Relaxed crystal structures

Ti2Ge (P-62m), relaxed in r2SCAN+rVV10:
{"group": "P-62m", "cell": {"a": 6.914, "c": 3.504}, "sites": [["Ti", "3f", 0.4031, 0, 0], ["Ti", "3g", 0.7409, 0, 0.5], ["Ge", "1a", 0, 0, 0], ["Ge", "2d", "1/3", "2/3", 0.5]]}

Ti2Ge (P-62m), relaxed in PBEsol:
{"group": "P-62m", "cell": {"a": 6.891, "c": 3.473}, "sites": [["Ti", "3f", 0.4025, 0, 0], ["Ti", "3g", 0.7401, 0, 0.5], ["Ge", "1a", 0, 0, 0], ["Ge", "2d", "1/3", "2/3", 0.5]]}

Hf2Ge (I4/mcm), relaxed in r2SCAN+rVV10:
{"group": "I4/mcm", "cell": {"a": 6.585, "c": 5.261}, "sites": [["Hf", "8h", 0.1551, 0.6551, 0], ["Ge", "4a", 0, 0, 0.25]]}

Hf2Ge (I4/mcm), relaxed in PBEsol:
{"group": "I4/mcm", "cell": {"a": 6.551, "c": 5.251}, "sites": [["Hf", "8h", 0.1555, 0.6555, 0], ["Ge", "4a", 0, 0, 0.25]]}

Hf2Ti3Ge4 (P21/c), relaxed in r2SCAN+rVV10:
{"group": "P2_1/c", "cell": {"a": 6.886, "b": 6.875, "c": 6.726, "beta": 109.98}, "sites": [["Hf", "4e", 0.3121, 0.1721, 0.4424], ["Ti", "2a", 0, 0, 0], ["Ti", "4e", 0.2499, 0.6747, 0.2556], ["Ge", "4e", 0.0092, 0.1323, 0.6364], ["Ge", "4e", 0.4193, 0.5367, 0.6517]]}

Hf2Ti3Ge4 (Pnma), relaxed in r2SCAN+rVV10:
{"group": "Pnma", "cell": {"a": 6.744, "b": 12.957, "c": 6.848}, "sites": [["Hf", "8d", 0.5094, 0.0936, 0.1753], ["Ti", "8d", 0.3456, 0.1257, 0.6669], ["Ti", "4c", 0.1715, 0.25, -0.0034], ["Ge", "4c", 0.8125, 0.25, 0.1444], ["Ge", "4c", 0.5429, 0.25, 0.8799], ["Ge", "8d", 0.6844, 0.0405, 0.5411]]}

Ti2Ge (P63/mmc), relaxed in r2SCAN+rVV10:
{"group": "P6_3/mmc", "cell": {"a": 4.484, "c": 5.339}, "sites": [["Ti", "2a", 0, 0, 0], ["Ti", "2d", "1/3", "2/3", 0.75], ["Ge", "2c", "1/3", "2/3", 0.25]]}
